Relaxed structures: P3121 BaZnO2(10-12) on Pbca PdSe2(001)

1 cell of BaZnO2(10-12) on 2 of PdSe2(001), with [1-210] along [100]; the film is strained by −1.5% and −3.0% in the plane and +2.3% along its normal. The learned potential PET-MAD placed the film on the substrate, for up to three pairs of terminations. DFT then relaxed up to 6 Å on each side of the interface, with the rest of the substrate held and the rest of the film rigid, and the same atoms of each slab alone.

The interface (21 Ba, 42 O, 24 Pd, 48 Se and 21 Zn atoms), relaxed in r2SCAN+rVV10:
156
Lattice="5.7768 0 0 0 11.8019 0 0 0 56" pbc="T T F"
Se 3.528 2.279 6.744
Se 5.144 5.23 6.745
Se 3.528 8.18 6.744
Se 5.144 11.131 6.745
Pd 2.916 0.036 7.53
Pd 5.754 2.988 7.534
Pd 2.916 5.937 7.53
Pd 5.754 8.889 7.534
Se 0.643 0.716 8.189
Se 2.252 3.667 8.189
Se 0.643 6.617 8.189
Se 2.252 9.568 8.189
Se 3.531 0.692 10.555
Se 5.135 3.641 10.556
Se 3.531 6.592 10.555
Se 5.135 9.542 10.556
Pd 0 0 11.26
Pd 2.888 2.95 11.26
Pd 0 5.901 11.26
Pd 2.888 8.851 11.26
Se 0.646 2.25 11.982
Se 2.242 5.2 11.982
Se 0.646 8.151 11.982
Se 2.242 11.101 11.982
Se 3.534 2.25 14.411
Se 5.131 5.2 14.411
Se 3.534 8.151 14.411
Se 5.131 11.101 14.411
Pd 2.888 0 15.133
Pd 0 2.95 15.133
Pd 2.888 5.901 15.133
Pd 0 8.851 15.133
Se 0.646 0.701 15.855
Se 2.242 3.651 15.855
Se 0.646 6.601 15.855
Se 2.242 9.552 15.855
Se 3.534 0.701 18.283
Se 5.131 3.651 18.283
Se 3.534 6.601 18.283
Se 5.131 9.552 18.283
Pd 0 0 19.005
Pd 2.888 2.95 19.005
Pd 0 5.901 19.005
Pd 2.888 8.851 19.005
Se 0.646 2.25 19.727
Se 2.242 5.2 19.727
Se 0.646 8.151 19.727
Se 2.242 11.101 19.727
Se 3.534 2.25 22.156
Se 5.131 5.2 22.156
Se 3.534 8.151 22.156
Se 5.131 11.101 22.156
Pd 2.888 0 22.878
Pd 0 2.95 22.878
Pd 2.888 5.901 22.878
Pd 0 8.851 22.878
Se 0.649 0.701 23.596
Se 2.238 3.647 23.588
Se 0.647 6.603 23.592
Se 2.243 9.551 23.598
Se 5.116 3.707 25.774
Se 3.633 0.727 25.989
Se 3.555 6.598 26.002
Se 5.186 9.546 26.006
Pd 2.905 2.974 26.612
Pd 0.025 5.907 26.647
Pd 0.088 0.016 26.714
Pd 2.977 8.842 26.762
Se 2.252 5.169 27.426
Se 2.306 11.079 27.393
Se 0.71 8.145 27.462
Se 0.77 2.23 27.647
O 3.437 8.11 29.24
O 1.546 1.671 29.294
Ba 4.004 1.416 29.422
Zn 4.763 9.32 29.554
O 5.36 11.027 29.814
Ba 4.545 6.046 30.072
Zn 1.059 0.264 30.483
Ba 2.014 8.69 31.212
Zn 5.333 3.254 31.525
O 3.458 3.594 31.462
O 5.293 8.5 31.47
O 5.641 1.458 31.693
O 0.433 4.851 31.842
O 2.234 11.335 31.842
Zn 2.274 4.948 32.303
O 3.165 6.607 32.303
Ba 4.855 10.963 32.474
Zn 4.513 7.788 33.063
Ba 2.053 1.991 33.15
O 3.178 9.154 33.853
Zn 2.183 10.765 33.853
Ba 4.932 4.682 34.185
O 2.35 4.539 34.387
O 3.425 0.354 34.639
O 5.247 7.183 34.741
O 0.57 11.243 34.668
Ba 2.063 7.12 35.102
O 0.281 2.543 35.191
Zn 5.121 0.913 35.293
Zn 1.591 3.81 36.002
Ba 4.803 9.712 36.002
Zn 5.122 6.708 36.719
O 0.285 5.081 36.812
Ba 2.063 0.508 36.909
O 5.249 0.446 37.27
O 3.413 7.167 37.401
O 0.523 8.147 37.471
O 2.359 3.072 37.601
Ba 4.951 3.01 37.962
O 3.169 10.234 38.051
Zn 2.233 8.604 38.153
Ba 1.915 5.601 38.863
Zn 4.479 11.501 38.862
Zn 2.234 2.597 39.58
O 3.173 0.97 39.672
Ba 4.951 8.2 39.769
O 2.361 8.137 40.13
O 0.525 3.057 40.261
O 3.412 4.036 40.331
O 5.247 10.763 40.461
Ba 2.063 10.701 40.822
O 0.281 6.123 40.911
Zn 5.121 4.494 41.014
Ba 4.803 1.49 41.723
Zn 1.591 7.39 41.722
Zn 5.122 10.288 42.44
O 0.285 8.662 42.533
Ba 2.063 4.089 42.629
O 5.249 4.026 42.99
O 3.413 10.748 43.122
O 0.523 11.727 43.191
O 2.329 6.633 43.303
Ba 4.911 6.576 43.571
O 3.225 2 43.816
Zn 2.233 0.396 43.862
Zn 4.471 3.33 44.596
Ba 1.963 9.208 44.674
Zn 2.181 6.212 45.293
O 3.062 4.538 45.361
Ba 4.976 0.11 45.481
O 2.278 11.696 45.805
O 0.45 6.671 45.874
O 3.483 7.542 45.99
O 5.362 2.78 46.178
Zn 5.154 8.201 46.38
Ba 2.055 2.414 46.62
O 0.128 9.798 46.801
Ba 4.55 5.183 47.33
Zn 1.673 11.002 47.508
O 0.188 0.584 48.061
Zn 4.881 2.012 48.201
O 3.615 3.212 48.531
O 2.701 10.44 48.899
Ba 4.947 10.37 49.263

The strained slab of P3121 BaZnO2(10-12) alone (21 Ba, 42 O and 21 Zn atoms), relaxed in r2SCAN+rVV10:
84
Lattice="5.7768 0 0 0 11.8019 0 0 0 34.56" pbc="T T F"
Ba 4.928 0.859 6.891
O 2.642 0.839 7.201
O 3.577 8.033 7.617
Zn 4.853 9.229 7.951
O 0.146 10.672 8.086
Zn 1.68 0.251 8.634
Ba 4.538 6.074 8.836
O 0.093 1.438 9.34
Ba 2.026 8.837 9.552
Zn 5.121 3.044 9.748
O 5.31 8.5 9.957
O 3.462 3.73 10.156
O 0.418 4.574 10.271
O 2.27 11.353 10.333
Ba 4.96 11.153 10.676
Zn 2.148 5.053 10.85
O 3.042 6.721 10.779
Ba 1.933 2.061 11.464
Zn 4.451 7.925 11.553
O 3.193 9.251 12.327
Zn 2.224 10.87 12.287
Ba 4.889 4.674 12.576
O 2.303 4.619 12.834
O 3.387 0.537 13.009
O 0.508 11.3 12.975
O 5.227 7.221 13.154
Ba 2.043 7.159 13.515
O 0.261 2.581 13.604
Zn 5.101 0.951 13.707
Zn 1.57 3.848 14.415
Ba 4.783 9.75 14.416
Zn 5.102 6.746 15.133
O 0.265 5.119 15.226
Ba 2.043 0.547 15.322
O 5.229 0.484 15.683
O 3.393 7.205 15.814
O 0.503 8.185 15.884
O 2.339 3.11 16.015
Ba 4.931 3.048 16.375
O 3.149 10.272 16.464
Zn 2.212 8.642 16.567
Ba 1.895 5.639 17.276
Zn 4.458 11.539 17.276
Zn 2.214 2.635 17.993
O 3.153 1.009 18.086
Ba 4.931 8.238 18.183
O 2.341 8.175 18.543
O 0.505 3.095 18.675
O 3.391 4.074 18.745
O 5.227 10.801 18.875
Ba 2.043 10.739 19.235
O 0.261 6.161 19.324
Zn 5.101 4.532 19.427
Ba 4.783 1.528 20.136
Zn 1.57 7.428 20.136
O 0.265 8.7 20.946
Zn 5.102 10.326 20.854
Ba 2.043 4.127 21.043
O 5.229 4.064 21.404
O 3.393 10.786 21.535
O 0.503 11.765 21.605
O 2.309 6.671 21.716
Ba 4.891 6.614 21.984
O 3.205 2.038 22.23
Zn 2.213 0.434 22.275
Zn 4.45 3.368 23.009
Ba 1.943 9.246 23.087
Zn 2.161 6.25 23.706
O 3.041 4.576 23.774
Ba 4.956 0.148 23.894
O 2.258 11.734 24.218
O 0.429 6.71 24.287
O 3.463 7.58 24.404
O 5.341 2.818 24.591
Zn 5.133 8.239 24.793
Ba 2.034 2.452 25.034
O 0.108 9.836 25.215
Ba 4.53 5.221 25.743
Zn 1.652 11.04 25.921
O 0.167 0.622 26.474
Zn 4.861 2.051 26.614
O 3.594 3.25 26.944
O 2.68 10.479 27.312
Ba 4.926 10.408 27.676

The interface (21 Ba, 42 O, 24 Pd, 48 Se and 21 Zn atoms), relaxed in r2SCAN+rVV10:
156
Lattice="5.7768 0 0 0 11.8019 0 0 0 57.6" pbc="T T F"
Se 3.528 2.279 7.25
Se 3.528 8.18 7.25
Se 5.144 5.23 7.251
Se 5.144 11.131 7.251
Pd 2.916 0.036 8.036
Pd 5.754 2.988 8.04
Pd 2.916 5.937 8.036
Pd 5.754 8.889 8.04
Se 0.643 0.716 8.694
Se 2.252 3.667 8.695
Se 0.643 6.617 8.694
Se 2.252 9.568 8.695
Se 3.531 0.692 11.061
Se 5.135 3.641 11.062
Se 3.531 6.592 11.061
Se 5.135 9.542 11.062
Pd 0 0 11.766
Pd 2.888 2.95 11.766
Pd 0 5.901 11.766
Pd 2.888 8.851 11.766
Se 0.646 2.25 12.488
Se 2.242 5.2 12.488
Se 0.646 8.151 12.488
Se 2.242 11.101 12.488
Se 3.534 2.25 14.917
Se 5.131 5.2 14.917
Se 3.534 8.151 14.917
Se 5.131 11.101 14.917
Pd 2.888 0 15.639
Pd 0 2.95 15.639
Pd 2.888 5.901 15.639
Pd 0 8.851 15.639
Se 0.646 0.701 16.36
Se 2.242 3.651 16.36
Se 0.646 6.601 16.36
Se 2.242 9.552 16.36
Se 3.534 0.701 18.789
Se 5.131 3.651 18.789
Se 3.534 6.601 18.789
Se 5.131 9.552 18.789
Pd 0 0 19.511
Pd 2.888 2.95 19.511
Pd 0 5.901 19.511
Pd 2.888 8.851 19.511
Se 0.646 2.25 20.233
Se 2.242 5.2 20.233
Se 0.646 8.151 20.233
Se 2.242 11.101 20.233
Se 3.534 2.25 22.662
Se 5.131 5.2 22.662
Se 3.534 8.151 22.662
Se 5.131 11.101 22.662
Pd 2.888 0 23.384
Pd 0 2.95 23.384
Pd 2.888 5.901 23.384
Pd 0 8.851 23.384
Se 0.645 0.699 24.102
Se 2.244 3.648 24.096
Se 0.65 6.601 24.099
Se 2.238 9.548 24.094
Se 5.123 9.582 26.256
Se 5.204 3.634 26.419
Se 3.569 0.666 26.509
Se 3.646 6.594 26.455
Pd 2.916 8.835 27.101
Pd 2.934 2.905 27.155
Pd 0.107 5.891 27.181
Pd 0.035 11.762 27.174
Se 2.313 5.131 27.857
Se 2.28 11.028 27.935
Se 0.673 2.247 27.963
Se 0.783 8.085 28.143
Zn 5.317 11.01 29.685
Ba 3.934 7.335 29.865
O 1.434 7.502 29.85
O 0.204 0.825 30.182
O 4.974 9.505 30.646
Ba 4.195 2.244 31.295
Zn 0.683 8.384 31.392
O 5.112 7.134 32.233
Ba 1.282 11.736 32.32
Zn 4.484 5.418 32.468
O 4.583 0.093 32.735
O 2.7 5.117 32.849
O 5.461 3.85 32.85
O 1.505 9.143 32.938
O 2.432 2.009 33.337
Ba 4.137 9.399 33.316
Zn 1.511 3.656 33.384
Zn 3.698 0.776 34.244
Ba 1.189 6.647 34.235
Zn 1.42 9.65 34.952
O 2.362 11.28 35.011
Ba 4.132 3.982 35.223
O 1.521 4.077 35.484
O 5.495 9.197 35.633
O 2.608 8.232 35.718
O 4.446 1.478 35.834
Ba 1.262 1.541 36.195
O 5.257 6.119 36.284
Zn 4.32 7.748 36.387
Zn 0.789 4.851 37.095
Ba 4.003 10.751 37.096
Zn 4.321 1.953 37.813
O 5.261 3.58 37.906
Ba 1.262 8.153 38.002
O 4.448 8.215 38.363
O 2.612 1.494 38.494
O 5.499 0.515 38.564
O 1.558 5.589 38.695
Ba 4.15 5.652 39.055
O 2.368 10.229 39.144
Zn 1.432 0.057 39.247
Ba 1.114 3.06 39.956
Zn 3.678 8.962 39.956
Zn 1.433 6.064 40.673
O 2.372 7.691 40.766
Ba 4.15 0.461 40.863
O 1.56 0.524 41.224
O 2.611 4.625 41.425
O 5.501 5.605 41.355
O 4.446 9.7 41.555
Ba 1.262 9.762 41.916
O 5.257 2.538 42.005
Zn 4.32 4.168 42.107
Zn 0.789 1.271 42.816
Ba 4.003 7.171 42.816
Zn 4.321 10.175 43.534
O 5.261 0 43.626
Ba 1.262 4.572 43.723
O 4.448 4.635 44.084
O 2.612 9.715 44.215
O 5.499 8.736 44.285
O 1.512 2.048 44.411
Ba 4.124 2.106 44.68
O 2.351 6.64 44.907
Zn 1.426 8.289 44.977
Zn 3.721 5.39 45.651
Ba 1.167 11.262 45.727
Zn 1.502 2.456 46.456
O 2.438 4.104 46.502
Ba 4.165 8.615 46.703
O 2.742 1.037 46.965
O 5.491 2.168 47.042
O 1.408 8.733 46.966
O 4.567 6.051 47.2
Zn 4.45 0.613 47.475
Ba 1.32 6.147 47.518
O 5.157 10.787 47.871
Ba 4.192 3.768 48.501
Zn 0.861 9.579 48.646
O 5.031 8.415 49.388
O 0.114 5.101 49.781
Zn 5.306 6.747 49.848
O 1.867 10.241 50.014
Ba 4.086 10.502 50.353

The strained slab of P3121 BaZnO2(10-12) alone (21 Ba, 42 O and 21 Zn atoms), relaxed in r2SCAN+rVV10:
84
Lattice="5.7768 0 0 0 11.8019 0 0 0 34.56" pbc="T T F"
Ba 4.038 7.455 6.894
O 1.778 7.695 7.175
Zn 5.227 11.191 7.411
O 0.065 1.026 7.46
O 4.962 9.521 7.876
Zn 0.835 8.354 8.596
Ba 4.15 2.356 8.773
O 5.097 7.153 9.357
Ba 1.277 11.759 9.737
Zn 4.398 5.519 9.752
O 4.513 0.069 10.026
O 5.44 3.967 10.222
O 2.697 5.059 10.264
O 1.379 9.185 10.276
Ba 4.119 9.305 10.548
O 2.388 1.998 10.743
Zn 1.454 3.646 10.789
Ba 1.119 6.647 11.504
Zn 3.691 0.724 11.597
Zn 1.389 9.624 12.273
O 2.315 11.275 12.34
Ba 4.091 4.015 12.565
O 1.481 4.072 12.83
O 5.437 9.206 12.939
O 2.562 8.183 13.021
O 4.415 1.487 13.162
Ba 1.231 1.549 13.523
O 5.226 6.127 13.612
Zn 4.289 7.756 13.715
Zn 0.759 4.86 14.423
Ba 3.972 10.759 14.424
Zn 4.29 1.961 15.141
O 5.23 3.588 15.234
Ba 1.231 8.161 15.33
O 4.417 8.224 15.691
O 2.581 1.502 15.822
O 5.468 0.523 15.892
O 1.527 5.598 16.023
Ba 4.12 5.66 16.383
O 2.337 10.238 16.472
Zn 1.401 0.065 16.575
Ba 1.083 3.068 17.284
Zn 3.647 8.971 17.284
Zn 1.402 6.072 18.001
O 2.341 7.699 18.094
Ba 4.12 0.47 18.191
O 1.529 0.532 18.552
O 5.47 5.613 18.683
O 2.58 4.634 18.753
O 4.415 9.708 18.883
Ba 1.231 9.771 19.244
O 5.226 2.546 19.333
Zn 4.289 4.176 19.435
Zn 0.759 1.28 20.144
Ba 3.972 7.179 20.144
Zn 4.29 10.183 20.862
O 5.23 0.008 20.954
Ba 1.231 4.58 21.051
O 4.417 4.643 21.412
O 2.581 9.724 21.543
O 5.468 8.744 21.613
O 1.481 2.056 21.739
Ba 4.093 2.114 22.008
O 2.321 6.648 22.235
Zn 1.395 8.297 22.305
Zn 3.69 5.398 22.979
Ba 1.136 11.27 23.055
Zn 1.471 2.464 23.784
O 2.407 4.112 23.831
Ba 4.134 8.624 24.031
O 2.711 1.046 24.293
O 1.377 8.741 24.294
O 5.46 2.177 24.37
O 4.536 6.059 24.528
Zn 4.419 0.621 24.803
Ba 1.289 6.155 24.846
O 5.126 10.796 25.198
Ba 4.161 3.776 25.829
Zn 0.83 9.587 25.974
O 5 8.423 26.716
O 0.083 5.11 27.109
Zn 5.275 6.755 27.176
O 1.836 10.249 27.342
Ba 4.055 10.51 27.681

The interface (21 Ba, 42 O, 24 Pd, 48 Se and 21 Zn atoms), relaxed in r2SCAN+rVV10:
156
Lattice="5.7768 0 0 0 11.8019 0 0 0 56" pbc="T T F"
Se 3.528 2.279 6.855
Se 5.144 5.23 6.856
Se 3.528 8.18 6.855
Se 5.144 11.131 6.856
Pd 2.916 0.036 7.641
Pd 5.754 2.988 7.645
Pd 2.916 5.937 7.641
Pd 5.754 8.889 7.645
Se 0.643 0.716 8.3
Se 2.252 3.667 8.301
Se 0.643 6.617 8.3
Se 2.252 9.568 8.301
Se 3.531 0.692 10.667
Se 5.135 3.641 10.668
Se 3.531 6.592 10.667
Se 5.135 9.542 10.668
Pd 0 0 11.372
Pd 2.888 2.95 11.372
Pd 0 5.901 11.372
Pd 2.888 8.851 11.372
Se 0.646 2.25 12.093
Se 2.242 5.2 12.093
Se 0.646 8.151 12.093
Se 2.242 11.101 12.093
Se 3.534 2.25 14.522
Se 5.131 5.2 14.522
Se 3.534 8.151 14.522
Se 5.131 11.101 14.522
Pd 2.888 0 15.244
Pd 0 2.95 15.244
Pd 2.888 5.901 15.244
Pd 0 8.851 15.244
Se 0.646 0.701 15.966
Se 2.242 3.651 15.966
Se 0.646 6.601 15.966
Se 2.242 9.552 15.966
Se 3.534 0.701 18.395
Se 5.131 3.651 18.395
Se 3.534 6.601 18.395
Se 5.131 9.552 18.395
Pd 0 0 19.117
Pd 2.888 2.95 19.117
Pd 0 5.901 19.117
Pd 2.888 8.851 19.117
Se 0.646 2.25 19.838
Se 2.242 5.2 19.838
Se 0.646 8.151 19.838
Se 2.242 11.101 19.838
Se 3.534 2.25 22.267
Se 5.131 5.2 22.267
Se 3.534 8.151 22.267
Se 5.131 11.101 22.267
Pd 2.888 0 22.989
Pd 0 2.95 22.989
Pd 2.888 5.901 22.989
Pd 0 8.851 22.989
Se 0.649 0.694 23.711
Se 2.241 3.647 23.702
Se 0.647 6.605 23.692
Se 2.238 9.557 23.711
Se 3.521 6.678 25.925
Se 3.519 0.669 26.148
Se 5.1 3.576 26.08
Se 5.022 9.66 26.222
Pd 5.713 5.876 26.632
Pd 2.859 2.947 26.76
Pd 2.799 8.862 26.857
Pd 5.747 0.018 27.033
Se 2.213 5.245 27.316
Se 0.563 8.058 27.427
Se 0.632 2.283 27.633
Se 2.125 10.965 27.999
O 1.466 10.001 29.602
Zn 1.494 4.156 29.702
O 0.223 5.401 29.666
Ba 4.667 10.253 29.897
O 2.89 3.192 30.259
Ba 1.575 7.375 30.668
Zn 3.925 1.808 30.833
O 3.284 0.146 31.357
Zn 1.931 10.6 31.424
Ba 4.558 4.996 31.661
O 3.127 9.07 32.041
O 2.082 5.165 32.139
O 0.262 10.296 32.277
O 4.92 2.443 32.366
Ba 1.683 2.706 32.749
O 0 7.196 32.724
Zn 4.806 8.799 32.889
Zn 1.23 5.921 33.625
Ba 4.504 11.799 33.674
Zn 4.746 3.008 34.347
O 5.684 4.631 34.405
Ba 1.74 9.156 34.456
O 4.863 9.229 34.88
O 3.043 2.531 35.009
O 0.162 1.609 35.131
O 1.987 6.628 35.224
Ba 4.579 6.691 35.585
O 2.797 11.268 35.674
Zn 1.861 1.096 35.776
Ba 1.543 4.099 36.486
Zn 4.107 10.001 36.485
Zn 1.862 7.103 37.203
O 2.801 8.73 37.295
Ba 4.579 1.5 37.392
O 1.989 1.563 37.753
O 0.153 6.644 37.884
O 3.04 5.664 37.954
O 4.875 10.739 38.084
Ba 1.691 10.801 38.445
O 5.686 3.577 38.534
Zn 4.749 5.207 38.637
Zn 1.218 2.31 39.345
Ba 4.431 8.21 39.346
Zn 4.75 11.214 40.063
O 5.689 1.039 40.156
Ba 1.691 5.611 40.252
O 4.877 5.674 40.613
O 3.041 10.754 40.745
O 0.151 9.775 40.814
O 1.987 3.048 40.945
Ba 4.579 3.11 41.305
O 2.797 7.688 41.394
Zn 1.861 9.317 41.497
Ba 1.543 0.519 42.206
Zn 4.107 6.421 42.206
Zn 1.862 3.522 42.923
O 2.801 5.149 43.016
Ba 4.579 9.722 43.113
O 1.989 9.785 43.474
O 0.153 3.063 43.605
O 3.04 2.084 43.675
O 4.883 7.191 43.788
Ba 1.721 7.233 44.216
O 5.748 0.033 44.318
Zn 4.723 1.606 44.364
Ba 4.429 4.636 45.075
Zn 1.277 10.523 45.086
Zn 4.797 7.647 45.771
Ba 1.628 1.928 45.872
O 5.772 9.25 45.933
O 4.839 2.146 46.344
O 0.151 6.132 46.511
O 3.111 7.193 46.49
O 2.227 11.318 46.511
Ba 4.702 11.416 47.187
O 3.01 4.292 47.321
Zn 1.782 5.813 47.405
Zn 3.764 2.688 47.855
Ba 1.611 8.904 47.97
Ba 4.371 6.1 48.757
O 3.268 1.288 48.907
Zn 1.814 0.289 49.064
O 1.956 6.63 49.126
O 0.541 10.896 49.139

The strained slab of P3121 BaZnO2(10-12) alone (21 Ba, 42 O and 21 Zn atoms), relaxed in r2SCAN+rVV10:
84
Lattice="5.7768 0 0 0 11.8019 0 0 0 33.6" pbc="T T F"
O 0.516 5.468 7.034
Zn 1.803 4.29 7.121
O 3.285 3.334 7.23
O 1.264 9.764 7.161
Ba 4.703 10.353 7.463
Ba 1.741 7.465 8.086
Zn 3.79 1.94 8.292
O 3.124 0.289 8.801
Zn 1.879 10.589 8.782
Ba 4.708 5.037 9.016
O 3.233 9.188 9.504
O 2.195 5.032 9.634
O 4.827 2.514 9.827
O 0.292 10.445 9.874
O 0.121 7.255 10.11
Ba 1.621 2.659 10.298
Zn 4.896 8.846 10.367
Zn 1.296 5.927 11.043
Ba 4.421 0.053 11.124
Zn 4.697 3.086 11.797
O 5.697 4.669 11.811
Ba 1.763 9.194 11.896
O 4.856 9.225 12.359
O 3.034 2.554 12.501
O 0.159 1.672 12.563
O 1.968 6.648 12.686
Ba 4.561 6.71 13.046
O 2.779 11.288 13.135
Zn 1.842 1.115 13.238
Ba 1.525 4.119 13.947
Zn 4.088 10.021 13.947
Zn 1.843 7.122 14.664
O 2.783 8.749 14.757
Ba 4.561 1.52 14.854
O 1.97 1.583 15.214
O 0.134 6.663 15.346
O 3.021 5.684 15.416
O 4.857 10.758 15.546
Ba 1.672 10.821 15.907
O 5.667 3.597 15.996
Zn 4.73 5.226 16.098
Zn 1.2 2.33 16.807
Ba 4.413 8.229 16.808
Zn 4.732 11.233 17.525
O 5.671 1.058 17.617
Ba 1.672 5.631 17.714
O 4.859 5.693 18.075
O 3.023 10.774 18.206
O 0.133 9.794 18.276
O 1.968 3.067 18.406
Ba 4.561 3.13 18.767
O 2.779 7.707 18.856
Zn 1.842 9.337 18.959
Ba 1.525 0.538 19.668
Zn 4.088 6.44 19.667
Zn 1.843 3.542 20.385
O 2.783 5.169 20.478
Ba 4.561 9.741 20.574
O 1.97 9.804 20.935
O 3.021 2.103 21.136
O 0.134 3.083 21.066
O 4.864 7.21 21.249
Ba 1.703 7.252 21.678
O 5.729 0.052 21.78
Zn 4.705 1.625 21.826
Ba 4.411 4.656 22.536
Zn 1.259 10.543 22.548
Zn 4.778 7.667 23.233
Ba 1.61 1.948 23.333
O 5.753 9.269 23.395
O 4.821 2.166 23.806
O 0.133 6.151 23.972
O 3.092 7.212 23.952
O 2.209 11.338 23.973
Ba 4.683 11.436 24.648
O 2.991 4.312 24.783
Zn 1.763 5.832 24.867
Zn 3.746 2.708 25.317
Ba 1.593 8.923 25.431
Ba 4.353 6.119 26.219
O 3.25 1.307 26.368
Zn 1.796 0.309 26.525
O 1.938 6.649 26.587
O 0.523 10.915 26.601
